Relaxed point defects in Ga3AsP2 (Cmc21)

Each is one defect in a periodic cell, named by the atoms that it adds and removes. Nearby atoms may have rearranged, and its site needn't be the most stable one. Unless it was free, the lattice is the bulk crystal's, which may come from another functional.

One interstitial H atom (As12Ga36HP24, charge +1), loosely relaxed in r2SCAN:
73
Lattice="-11.6708 0 0 -5.8354 -10.1141 0 0 0 12.8338" pbc="T T T"
Ga -5.842 -2.182 0.002
H -4.906 -8.248 0.722
P -9.715 -4.478 0.748
As -11.699 -7.861 0.774
P -7.881 -7.822 0.758
P -13.623 -4.457 0.766
As -5.851 -4.505 0.772
As -11.673 -1.191 0.774
P -7.807 -1.12 0.762
P -3.885 -1.104 0.755
P -15.299 -7.697 0.883
Ga -7.812 -7.825 3.144
Ga -9.668 -4.451 3.124
Ga -13.645 -4.427 3.143
Ga -7.823 -1.081 3.139
Ga -3.836 -1.079 3.13
Ga -11.642 -7.907 3.226
Ga -5.826 -4.539 3.222
Ga -11.655 -1.149 3.235
Ga -15.423 -7.775 3.265
P -13.578 -9.001 4.005
P -9.687 -8.987 3.965
As -5.793 -8.933 3.955
As -11.66 -5.583 3.973
P -7.788 -5.613 3.954
P -3.853 -5.561 4.006
P -9.699 -2.243 3.958
As -5.827 -2.216 3.973
P -1.948 -2.22 3.963
Ga -9.685 -9.01 6.337
Ga -7.837 -5.629 6.33
Ga -9.672 -2.268 6.332
Ga -2.005 -2.259 6.336
Ga -13.656 -9.011 6.373
Ga -5.835 -8.909 6.417
Ga -3.843 -5.612 6.371
Ga -11.681 -5.542 6.421
Ga -5.839 -2.171 6.421
P -7.807 -7.841 7.142
As -11.671 -1.128 7.148
As -11.669 -7.863 7.189
P -15.545 -7.835 7.181
P -13.632 -4.463 7.182
P -9.717 -4.472 7.163
As -5.847 -4.491 7.185
P -7.8 -1.109 7.177
P -3.88 -1.099 7.172
Ga -7.865 -7.809 9.501
Ga -9.678 -4.456 9.533
Ga -13.661 -4.449 9.549
Ga -7.828 -1.09 9.54
Ga -3.842 -1.082 9.542
Ga -11.667 -7.906 9.629
Ga -15.484 -7.802 9.555
Ga -5.837 -4.531 9.623
Ga -11.669 -1.203 9.582
As -5.858 -8.971 10.295
P -13.628 -8.994 10.373
P -9.715 -8.985 10.376
As -11.671 -5.586 10.389
P -7.795 -5.617 10.357
P -3.876 -5.602 10.385
P -9.71 -2.245 10.363
As -5.835 -2.215 10.394
P -1.959 -2.243 10.374
Ga -6.299 -9.187 12.618
Ga -13.627 -9.061 12.728
Ga -9.745 -9.016 12.746
Ga -7.84 -5.621 12.717
Ga -3.837 -5.548 12.743
Ga -9.663 -2.282 12.72
Ga -2.021 -2.28 12.743
Ga -11.678 -5.541 12.826

One interstitial H atom (As12Ga36HP24, charge -1), relaxed in r2SCAN:
73
Lattice="-11.6708 0 0 -5.8354 -10.1141 0 0 0 12.8338" pbc="T T T"
As -11.682 -7.863 0.737
P -13.63 -4.491 0.75
P -9.731 -4.483 0.74
P -15.556 -7.862 0.763
P -7.805 -7.858 0.751
As -5.853 -4.508 0.754
As -11.669 -1.135 0.763
P -7.807 -1.11 0.761
P -3.891 -1.103 0.754
Ga -15.506 -7.844 3.133
Ga -7.833 -7.835 3.124
Ga -13.667 -4.463 3.119
Ga -9.67 -4.465 3.108
Ga -7.828 -1.092 3.135
Ga -3.837 -1.087 3.125
Ga -11.667 -7.927 3.179
Ga -5.844 -4.555 3.199
Ga -11.657 -1.179 3.206
As -11.66 -5.608 3.938
P -3.882 -5.628 3.947
P -1.952 -2.249 3.948
P -13.621 -8.999 3.97
P -9.712 -8.993 3.96
As -5.836 -8.971 3.976
P -7.799 -5.63 3.964
P -9.704 -2.258 3.969
As -5.83 -2.233 3.975
Ga -9.673 -9.033 6.34
Ga -7.822 -5.647 6.345
Ga -3.824 -5.643 6.319
Ga -9.67 -2.289 6.348
Ga -1.998 -2.294 6.323
Ga -13.657 -9.016 6.352
Ga -5.834 -8.933 6.428
Ga -11.626 -5.584 6.381
Ga -5.822 -2.197 6.434
P -13.578 -4.519 7.078
P -15.545 -7.853 7.175
As -11.658 -7.887 7.189
P -7.798 -7.861 7.172
P -9.703 -4.495 7.181
As -5.826 -4.523 7.188
As -11.669 -1.148 7.177
P -7.788 -1.121 7.175
P -3.863 -1.116 7.18
H -3.845 -3.417 8.645
Ga -2.53 -4.171 9.311
Ga -15.511 -7.849 9.556
Ga -7.853 -7.831 9.553
Ga -5.868 -4.568 9.641
Ga -9.772 -4.505 9.574
Ga -11.656 -1.179 9.632
Ga -7.829 -1.088 9.555
Ga -3.84 -1.081 9.56
Ga -11.673 -7.815 9.657
As -11.873 -5.477 10.309
P -13.615 -8.99 10.373
P -9.739 -8.969 10.373
As -5.845 -8.972 10.375
P -3.95 -5.676 10.42
P -7.852 -5.626 10.375
P -9.705 -2.263 10.371
As -5.845 -2.23 10.389
P -1.944 -2.185 10.418
Ga -13.675 -9.015 12.745
Ga -9.69 -9.01 12.737
Ga -7.854 -5.647 12.742
Ga -11.679 -5.548 12.733
Ga -9.677 -2.277 12.743
Ga -5.845 -8.927 12.824
Ga -3.848 -5.65 12.771
Ga -2.005 -2.273 12.771
Ga -5.852 -2.179 12.829

One interstitial H atom (As12Ga36HP24, atomic moments summing to 0.5 μB), loosely relaxed in r2SCAN:
73
Lattice="-11.6708 0 0 -5.8354 -10.1141 0 0 0 12.8338" pbc="T T T"
Ga -11.682 -5.545 0.009
Ga -5.847 -2.181 0.015
H -16.462 -8.332 0.533
P -9.715 -4.466 0.745
P -3.885 -1.103 0.749
As -11.655 -7.869 0.77
P -7.889 -7.828 0.758
P -13.627 -4.452 0.766
As -5.843 -4.512 0.766
As -11.708 -1.194 0.763
P -7.811 -1.101 0.76
P -15.164 -7.631 0.914
Ga -7.825 -7.826 3.126
Ga -13.662 -4.44 3.134
Ga -9.675 -4.448 3.119
Ga -7.832 -1.076 3.134
Ga -3.838 -1.078 3.122
Ga -11.658 -7.914 3.215
Ga -15.419 -7.769 3.228
Ga -5.834 -4.544 3.217
Ga -11.671 -1.157 3.21
As -5.798 -8.935 3.928
P -13.592 -9 4.011
P -9.697 -8.987 3.964
As -11.669 -5.586 3.969
P -7.799 -5.614 3.954
P -3.865 -5.569 4.011
P -9.71 -2.239 3.955
As -5.835 -2.216 3.969
P -1.956 -2.231 3.961
Ga -9.689 -9.008 6.332
Ga -7.843 -5.627 6.328
Ga -9.68 -2.264 6.328
Ga -2.01 -2.262 6.332
Ga -13.664 -9.01 6.375
Ga -5.84 -8.911 6.39
Ga -3.851 -5.618 6.373
Ga -11.683 -5.543 6.417
Ga -5.845 -2.172 6.419
P -7.809 -7.841 7.138
As -11.678 -1.128 7.148
As -11.673 -7.863 7.192
P -15.556 -7.84 7.185
P -13.636 -4.466 7.183
P -9.722 -4.469 7.167
As -5.853 -4.492 7.193
P -7.805 -1.109 7.184
P -3.885 -1.099 7.172
Ga -7.859 -7.82 9.501
Ga -9.684 -4.453 9.543
Ga -3.847 -1.082 9.545
Ga -11.674 -7.911 9.635
Ga -15.527 -7.829 9.571
Ga -13.669 -4.452 9.552
Ga -5.841 -4.54 9.637
Ga -11.681 -1.189 9.588
Ga -7.834 -1.085 9.552
As -5.889 -8.982 10.328
P -13.639 -8.989 10.387
P -9.716 -8.987 10.377
As -11.678 -5.589 10.396
P -7.804 -5.622 10.367
P -3.877 -5.614 10.39
P -9.719 -2.24 10.372
As -5.841 -2.219 10.399
P -1.967 -2.244 10.375
Ga -6.179 -9.106 12.713
Ga -9.708 -9.008 12.747
Ga -7.844 -5.637 12.738
Ga -9.685 -2.261 12.74
Ga -2.013 -2.284 12.748
Ga -13.595 -9.024 12.751
Ga -3.815 -5.56 12.753
